Relaxed structures from a DFT study of N at the Σ11 (332)[1-10] symmetric tilt grain boundary in bcc Mo

They can include metastable forms and reference structures, such as a clean host or a free molecule. Learned potentials proposed many of the starting structures, and made any amorphous part.

A bicrystal and its third vector (Mo152N), relaxed in r2SCAN:
153
Lattice="8.9117 5.225 -0.0073 -8.9117 5.225 0.0013 -0.0125 -0.015 26.024" pbc="T T T"
Mo 0.012 1.109 0.653
Mo -4.449 6.333 0.653
Mo 0.006 6.334 0.654
Mo 4.465 6.335 0.654
Mo -6.676 4.922 0.968
Mo -2.221 4.926 0.967
Mo 2.235 4.926 0.958
Mo 6.692 4.928 0.959
Mo -4.444 3.471 1.879
Mo 0.013 3.47 1.871
Mo 4.468 3.471 1.87
Mo 0.014 8.695 1.87
Mo -2.215 2.038 2.46
Mo 2.24 2.039 2.456
Mo -2.217 7.261 2.455
Mo 2.239 7.263 2.454
Mo 0.011 0.592 3.153
Mo -4.446 5.819 3.152
Mo 0.011 5.818 3.153
Mo 4.467 5.818 3.152
Mo -6.672 4.409 3.796
Mo -2.217 4.408 3.795
Mo 2.241 4.408 3.787
Mo 6.696 4.409 3.786
Mo -4.445 2.977 4.503
Mo 0.012 2.977 4.497
Mo 4.467 2.976 4.495
Mo 0.01 8.2 4.497
Mo 2.239 1.555 5.147
Mo -2.219 6.779 5.145
Mo 2.241 6.779 5.144
Mo -2.216 1.555 5.153
Mo 0.013 0.127 5.823
Mo -4.447 5.349 5.823
Mo 0.012 5.35 5.824
Mo 4.468 5.35 5.823
Mo -6.673 3.924 6.505
Mo -2.216 3.925 6.504
Mo 2.24 3.925 6.496
Mo 6.695 3.925 6.494
Mo 0.013 2.5 7.172
Mo -4.444 7.724 7.172
Mo 0.009 7.726 7.165
Mo 4.47 7.724 7.17
Mo -2.22 6.296 7.845
Mo 2.242 6.296 7.848
Mo 6.698 6.295 7.844
Mo -6.671 6.299 7.853
Mo -4.443 4.874 8.508
Mo 0.012 4.873 8.497
Mo 4.468 4.873 8.498
Mo 0.012 10.102 8.496
Mo -2.212 3.44 9.209
Mo 2.24 3.439 9.206
Mo -2.22 8.664 9.203
Mo 2.248 8.67 9.198
Mo 0.016 2.029 9.845
Mo 0.009 7.255 9.829
Mo 4.476 7.259 9.832
Mo -4.449 7.257 9.851
Mo -2.217 5.81 10.533
Mo 2.239 5.806 10.53
Mo 6.694 5.811 10.535
Mo -6.666 5.806 10.552
Mo 0.013 4.377 11.13
Mo 4.467 4.391 11.13
Mo -0.007 9.612 11.128
Mo -4.426 4.391 11.151
Mo 2.266 8.156 11.939
Mo -2.209 2.929 12.031
Mo -2.219 8.159 12.01
Mo 2.231 2.937 12.055
Mo -0.035 6.708 12.344
Mo 0.004 1.508 12.355
Mo 4.494 6.744 12.357
Mo -4.436 6.756 12.362
Mo -4.494 4.103 13.683
Mo -0.019 4.11 13.671
Mo 4.433 4.113 13.656
N 1.347 7.552 13.704
Mo 0.089 9.315 13.665
Mo -2.262 5.484 13.949
Mo 6.687 5.485 13.965
Mo -6.661 5.609 13.998
Mo 2.214 5.595 13.991
Mo -0.016 1.722 14.877
Mo 4.488 6.949 14.899
Mo -4.474 6.966 14.894
Mo -0.159 6.895 14.986
Mo -2.252 3.162 15.475
Mo 2.206 3.168 15.471
Mo -2.256 8.397 15.464
Mo 2.204 8.361 15.45
Mo -4.487 4.605 16.186
Mo -0.034 4.581 16.192
Mo 4.423 4.607 16.171
Mo -0.032 9.831 16.181
Mo -6.711 6.008 16.819
Mo -2.285 6.003 16.849
Mo 2.194 6.007 16.822
Mo 6.664 6.014 16.816
Mo -0.028 2.217 17.518
Mo -4.486 7.45 17.521
Mo 4.424 7.448 17.518
Mo -0.034 7.451 17.543
Mo -2.262 3.641 18.188
Mo 2.198 3.64 18.178
Mo -2.263 8.871 18.174
Mo 2.199 8.865 18.177
Mo 4.422 5.073 18.848
Mo -4.495 5.067 18.864
Mo -0.032 5.067 18.855
Mo -0.031 10.298 18.854
Mo -6.716 6.498 19.525
Mo -2.267 6.497 19.535
Mo 2.198 6.498 19.531
Mo 6.652 6.496 19.525
Mo -4.487 2.695 20.208
Mo -0.034 2.696 20.201
Mo 4.423 2.696 20.2
Mo -0.037 7.92 20.205
Mo -6.718 4.124 20.884
Mo -2.262 4.125 20.884
Mo 2.197 4.126 20.876
Mo 6.649 4.128 20.874
Mo -0.031 0.323 21.528
Mo -4.493 5.546 21.529
Mo -0.032 5.548 21.53
Mo 4.423 5.547 21.528
Mo -2.262 1.754 22.242
Mo 2.194 1.754 22.235
Mo -2.264 6.977 22.238
Mo 2.194 6.979 22.236
Mo -4.489 3.164 22.878
Mo -0.032 3.164 22.87
Mo 4.424 3.164 22.869
Mo -0.033 8.39 22.869
Mo -6.718 4.607 23.581
Mo -2.263 4.608 23.576
Mo 2.196 4.608 23.57
Mo 6.65 4.61 23.566
Mo -0.036 0.813 24.156
Mo -4.493 6.038 24.159
Mo -0.035 6.037 24.159
Mo 4.421 6.036 24.157
Mo -2.256 2.269 25.059
Mo 2.198 2.271 25.053
Mo -2.259 7.496 25.053
Mo 2.196 7.495 25.06
Mo -4.485 3.68 25.377
Mo -0.032 3.682 25.37
Mo 4.427 3.683 25.371
Mo -0.034 8.909 25.37
